Relaxed structures: Fmmm Rb2P3(001) on P41212 TeO2(101)

2 cells of Rb2P3(001) on 2 of TeO2(101), with [100] along [10-1]; the film is strained by +0.2% and −0.4% in the plane and +0.3% along its normal. The learned potential PET-MAD placed the film on the substrate, for up to three pairs of terminations. DFT then relaxed up to 6 Å on each side of the interface, with the rest of the substrate held and the rest of the film rigid, and the same atoms of each slab alone.

The interface (80 O, 48 P, 32 Rb and 40 Te atoms), relaxed in r2SCAN+rVV10:
200
Lattice="0 8.9761 0 -9.5518 0 0 0 0 64" pbc="T T F"
O -5.684 0.232 7.129
O -0.908 0.232 7.129
Te -4.819 7.467 7.231
Te -0.043 7.467 7.231
O -8.831 5.413 7.372
O -4.055 5.413 7.372
O -5.524 2.971 7.63
O -0.748 2.971 7.63
Te -6.876 1.696 7.96
Te -2.1 1.696 7.96
O -6.179 6.709 8.309
O -1.404 6.709 8.309
O -8.517 8.15 8.718
O -3.741 8.15 8.718
Te -9.382 4.393 8.854
Te -4.606 4.393 8.854
O -7.988 3.124 9.11
O -3.212 3.124 9.11
O -6.44 1.051 9.697
O -1.664 1.051 9.697
O -7.931 5.573 10.001
O -3.155 5.573 10.001
Te -7.28 7.318 9.992
Te -2.504 7.318 9.992
Te -4.866 1.395 11.141
Te -0.091 1.395 11.141
O -8.893 7.744 11.302
O -4.117 7.744 11.302
O -5.422 3.183 11.353
O -0.646 3.183 11.353
O -5.924 5.796 11.86
O -1.148 5.796 11.86
Te -7.055 4.29 12.162
Te -2.279 4.29 12.162
O -6.008 0.507 12.365
O -1.233 0.507 12.365
O -8.396 1.86 12.785
O -3.62 1.86 12.785
Te -9.443 7.053 12.988
Te -4.667 7.053 12.988
O -8.319 5.567 13.275
O -3.543 5.567 13.275
O -7.82 8.14 13.799
O -3.044 8.14 13.799
O -6.507 3.693 13.864
O -1.731 3.693 13.864
Te -7.273 0.957 13.999
Te -2.497 0.957 13.999
Te -4.885 3.952 15.195
Te -0.109 3.952 15.195
O -8.895 1.215 15.33
O -4.119 1.215 15.33
O -5.432 5.744 15.396
O -0.656 5.744 15.396
O -5.931 8.317 15.919
O -1.155 8.317 15.919
Te -7.055 6.831 16.206
Te -2.279 6.831 16.206
O -6.008 3.049 16.409
O -1.233 3.049 16.409
O -8.396 4.401 16.829
O -3.62 4.401 16.829
Te -9.443 0.618 17.032
Te -4.667 0.618 17.032
O -8.319 8.109 17.319
O -3.543 8.109 17.319
O -7.82 1.705 17.842
O -3.044 1.705 17.842
O -6.507 6.234 17.908
O -1.731 6.234 17.908
Te -7.273 3.498 18.043
Te -2.497 3.498 18.043
Te -4.885 6.493 19.239
Te -0.109 6.493 19.239
O -8.895 3.756 19.374
O -4.119 3.756 19.374
O -5.432 8.285 19.439
O -0.656 8.285 19.439
O -5.931 1.882 19.962
O -1.155 1.882 19.962
Te -7.055 0.396 20.25
Te -2.279 0.396 20.25
O -6.008 5.59 20.453
O -1.233 5.59 20.453
O -8.396 6.942 20.873
O -3.62 6.942 20.873
Te -9.442 3.156 21.087
Te -4.663 3.151 21.087
O -8.316 1.659 21.37
O -3.545 1.653 21.383
O -7.833 4.255 21.908
O -3.057 4.261 21.892
O -1.693 8.741 21.937
O -6.487 8.753 21.957
Te -7.266 6.034 22.086
Te -2.479 6.044 22.074
Te -0.075 0.111 23.287
Te -4.933 0.055 23.357
O -0.668 1.888 23.351
O -5.452 1.836 23.52
O -8.926 6.377 23.502
O -4.071 6.366 23.509
O -1.095 4.35 24.05
O -5.834 4.485 24.051
Te -2.285 2.848 24.329
Te -6.986 3.017 24.502
O -6.184 8.124 24.548
O -1.345 8.252 24.485
O -8.52 0.602 25.02
Te -0.002 5.664 25.124
O -3.886 0.406 25.181
Te -4.538 5.68 25.201
O -3.41 4.206 25.494
O -8.249 4.393 25.491
O -1.783 2.003 25.894
O -2.999 6.831 26.024
O -6.345 2.544 26.15
Te -2.428 8.646 26.11
Te -7.261 8.704 26.137
O -8.098 7.05 26.27
Rb -3.906 2.592 27.729
Rb -7.355 4.742 28.003
P -5.296 8 29.046
P -0.736 3.532 29.141
P -5.41 0.858 30.194
P -0.644 1.656 30.182
P -0.579 5.362 30.248
P -5.261 6.153 30.164
Rb -8.069 7.984 31.123
Rb -2.629 7.993 31.16
Rb -7.494 3.432 31.372
Rb -3.272 3.527 31.399
P -5.373 0.837 32.341
P -0.63 1.619 32.328
P -5.344 6.13 32.318
P -0.562 5.365 32.389
P -0.582 3.477 33.452
P -5.358 7.965 33.452
Rb -7.739 1.236 34.94
Rb -2.959 1.235 34.945
Rb -7.735 5.723 34.945
Rb -2.963 5.724 34.94
P -5.343 3.481 36.433
P -0.568 7.969 36.433
P -0.552 0.847 37.523
P -5.364 1.625 37.52
P -5.328 5.335 37.523
P -0.588 6.113 37.52
Rb -8.05 3.486 38.591
Rb -2.647 3.475 38.596
Rb -7.423 7.963 38.596
Rb -3.274 7.974 38.591
P -0.556 0.842 39.67
P -5.36 1.624 39.668
P -5.332 5.33 39.67
P -0.584 6.112 39.668
P -5.358 3.477 40.758
P -0.582 7.965 40.758
Rb -2.963 1.236 42.246
Rb -7.739 5.724 42.246
Rb -7.735 1.235 42.252
Rb -2.959 5.723 42.252
P -0.568 3.481 43.739
P -5.343 7.969 43.739
P -5.328 0.847 44.829
P -0.588 1.625 44.826
P -0.552 5.335 44.829
P -5.364 6.113 44.826
Rb -7.423 3.475 45.903
Rb -3.274 3.486 45.898
Rb -8.05 7.974 45.898
Rb -2.647 7.963 45.903
P -5.332 0.842 46.976
P -0.584 1.624 46.974
P -0.556 5.33 46.976
P -5.36 6.112 46.974
P -0.582 3.477 48.065
P -5.358 7.965 48.065
Rb -7.739 1.236 49.552
Rb -2.959 1.235 49.558
Rb -7.735 5.723 49.558
Rb -2.963 5.724 49.552
P -5.343 3.481 51.045
P -0.568 7.969 51.045
P -0.537 0.85 52.144
P -5.381 1.623 52.145
P -5.313 5.338 52.144
P -0.605 6.111 52.145
Rb -2.646 3.427 53.219
Rb -8.049 3.537 53.211
Rb -7.422 7.915 53.219
Rb -3.273 8.025 53.211
P -0.546 0.836 54.289
P -5.371 1.636 54.29
P -5.322 5.324 54.289
P -0.595 6.124 54.29
P -5.351 3.481 55.381
P -0.575 7.969 55.381
Rb -7.731 1.244 56.649
Rb -2.956 5.733 56.649

The strained slab of Fmmm Rb2P3(001) alone (48 P and 32 Rb atoms), relaxed in r2SCAN+rVV10:
80
Lattice="0 8.9761 0 -9.5518 0 0 0 0 43.2" pbc="T T F"
Rb -2.965 1.267 7.314
Rb -7.741 5.756 7.315
P -0.567 3.499 8.457
P -5.344 7.987 8.457
P -5.378 0.868 9.558
P -0.543 1.639 9.553
P -0.603 5.356 9.558
P -5.318 6.127 9.553
Rb -7.441 3.441 10.646
Rb -2.665 7.929 10.647
Rb -8.03 8.043 10.65
Rb -3.253 3.555 10.65
P -5.285 0.868 11.712
P -0.632 1.638 11.708
P -0.508 5.356 11.711
P -5.409 6.127 11.707
P -0.575 3.496 12.804
P -5.351 7.984 12.804
Rb -7.732 1.255 14.292
Rb -2.952 1.254 14.298
Rb -7.728 5.742 14.298
Rb -2.956 5.743 14.292
P -5.336 3.5 15.785
P -0.56 7.988 15.785
P -0.545 0.866 16.875
P -5.357 1.643 16.872
P -5.321 5.354 16.875
P -0.581 6.132 16.872
Rb -8.043 3.505 17.944
Rb -2.64 3.494 17.949
Rb -7.416 7.982 17.949
Rb -3.267 7.993 17.944
P -0.549 0.861 19.022
P -5.353 1.642 19.02
P -5.325 5.349 19.022
P -0.577 6.13 19.02
P -5.351 3.496 20.11
P -0.575 7.984 20.11
Rb -7.728 1.254 21.604
Rb -2.956 1.255 21.598
Rb -7.732 5.743 21.598
Rb -2.952 5.742 21.604
P -0.56 3.5 23.091
P -5.336 7.988 23.091
P -5.321 0.866 24.181
P -0.581 1.643 24.178
P -0.545 5.354 24.181
P -5.357 6.132 24.178
Rb -3.267 3.505 25.25
Rb -8.043 7.993 25.25
Rb -7.416 3.494 25.255
Rb -2.64 7.982 25.255
P -5.325 0.861 26.328
P -0.577 1.642 26.326
P -0.549 5.349 26.328
P -5.353 6.13 26.326
P -0.575 3.496 27.417
P -5.351 7.984 27.417
Rb -7.732 1.255 28.904
Rb -2.952 1.254 28.91
Rb -7.728 5.742 28.91
Rb -2.956 5.743 28.904
P -5.336 3.5 30.397
P -0.56 7.988 30.397
P -0.53 0.868 31.497
P -5.374 1.642 31.497
P -5.306 5.356 31.497
P -0.598 6.13 31.497
Rb -2.639 3.446 32.572
Rb -8.041 3.556 32.563
Rb -7.415 7.934 32.572
Rb -3.266 8.044 32.563
P -0.539 0.855 33.641
P -5.364 1.655 33.642
P -5.315 5.343 33.641
P -0.588 6.143 33.642
P -5.344 3.499 34.733
P -0.568 7.988 34.733
Rb -7.724 1.263 36.001
Rb -2.949 5.751 36.001
